Relaxed surfaces of HfTi2N3 (Immm)

Miller indices refer to the conventional cell with roughly a = 3.1 Å, b = 4.3 Å, c = 9.3 Å. A slab's termination, or an adsorbate's site, needn't be the most stable one. Unless it was free, the lattice is the bulk crystal's, which may come from another functional.

A (001) slab (4 Hf, 12 N and 8 Ti atoms), relaxed in r2SCAN:
24
Lattice="4.3465 0 0 0 6.1533 0 0 0 24.227" pbc="T T F"
N 2.173 0 7.578
Hf 0 0 7.697
N 0 1.512 9.039
N 0 4.641 9.039
Ti 2.173 1.442 9.143
Ti 2.173 4.711 9.143
Ti 0 3.077 10.39
N 2.173 3.077 10.509
Ti 0 0 10.635
N 2.173 0 10.56
N 0 1.581 12.114
Hf 2.173 1.563 12.114
N 0 4.572 12.114
Hf 2.173 4.59 12.114
Ti 0 0 13.592
N 2.173 0 13.667
N 2.173 3.077 13.718
Ti 0 3.077 13.837
Ti 2.173 1.442 15.084
Ti 2.173 4.711 15.084
N 0 1.512 15.188
N 0 4.641 15.188
Hf 0 0 16.53
N 2.173 0 16.649

A (001) slab with F added as an adsorbate (1 F, 8 Hf, 24 N and 16 Ti atoms), relaxed in r2SCAN with the first 28 atoms held:
49
Lattice="4.3465 6.1533 0 -4.3465 6.1533 0 0 0 24.227" pbc="T T F"
N -2.173 6.153 6.328
N 2.173 6.153 6.328
Hf 0 0 6.447
Hf 0 6.153 6.447
N 0 1.512 7.789
N 0 4.641 7.789
N 0 7.665 7.789
N 0 10.795 7.789
Ti -2.173 4.711 7.893
Ti 2.173 4.711 7.893
Ti -2.173 7.595 7.893
Ti 2.173 7.595 7.893
Ti 0 3.077 9.14
Ti 0 9.23 9.14
N -2.173 3.077 9.259
N 2.173 3.077 9.259
N -2.173 6.153 9.31
N 2.173 6.153 9.31
Ti 0 0 9.385
Ti 0 6.153 9.385
N 0 1.581 10.864
Hf -2.173 4.59 10.864
N 0 4.572 10.864
Hf 2.173 4.59 10.864
Hf -2.173 7.716 10.864
N 0 7.735 10.864
Hf 2.173 7.716 10.864
N 0 10.725 10.864
Ti 0 0 12.338
Ti 0 6.153 12.338
N 2.173 6.143 12.424
N -2.173 6.164 12.424
N -2.174 3.077 12.475
N 2.173 3.077 12.459
Ti -0.013 3.077 12.572
Ti 0.013 9.23 12.572
Ti -2.173 4.744 13.818
Ti 2.174 7.563 13.818
N -0.011 1.505 13.919
N -0.011 4.647 13.919
Ti 2.171 4.625 13.9
Ti -2.176 7.682 13.9
N 0.011 7.659 13.918
N 0.01 10.8 13.918
F 2.173 3.077 15.238
Hf -0.001 6.154 15.265
Hf 4.345 6.152 15.266
N -2.175 6.117 15.387
N 2.172 6.19 15.387

A (001) slab with F added as an adsorbate (1 F, 8 Hf, 24 N and 16 Ti atoms), relaxed in r2SCAN with the first 28 atoms held:
49
Lattice="4.3465 6.1533 0 -4.3465 6.1533 0 0 0 24.227" pbc="T T F"
N -2.173 6.153 6.328
N 2.173 6.153 6.328
Hf 0 0 6.447
Hf 0 6.153 6.447
N 0 1.512 7.789
N 0 4.641 7.789
N 0 7.665 7.789
N 0 10.795 7.789
Ti -2.173 4.711 7.893
Ti 2.173 4.711 7.893
Ti -2.173 7.595 7.893
Ti 2.173 7.595 7.893
Ti 0 3.077 9.14
Ti 0 9.23 9.14
N -2.173 3.077 9.259
N 2.173 3.077 9.259
N -2.173 6.153 9.31
N 2.173 6.153 9.31
Ti 0 0 9.385
Ti 0 6.153 9.385
N 0 1.581 10.864
Hf -2.173 4.59 10.864
N 0 4.572 10.864
Hf 2.173 4.59 10.864
Hf -2.173 7.716 10.864
N 0 7.735 10.864
Hf 2.173 7.716 10.864
N 0 10.725 10.864
Ti 0 12.305 12.324
N -2.171 6.153 12.417
Ti 0 6.152 12.378
N 2.171 6.153 12.417
N -2.173 3.077 12.473
N 2.173 3.077 12.473
Ti 0 3.074 12.591
Ti 0 9.232 12.591
Ti -2.105 4.721 13.83
Ti 2.105 4.721 13.83
Ti -2.103 7.586 13.828
Ti 2.103 7.586 13.828
N 0 1.49 13.906
N 0 10.815 13.909
N 0 4.63 13.98
N 0 7.677 13.979
Hf 0 0.001 15.255
N -2.204 6.158 15.293
N 2.204 6.158 15.293
Hf 0 6.148 15.46
F 0 6.106 17.399
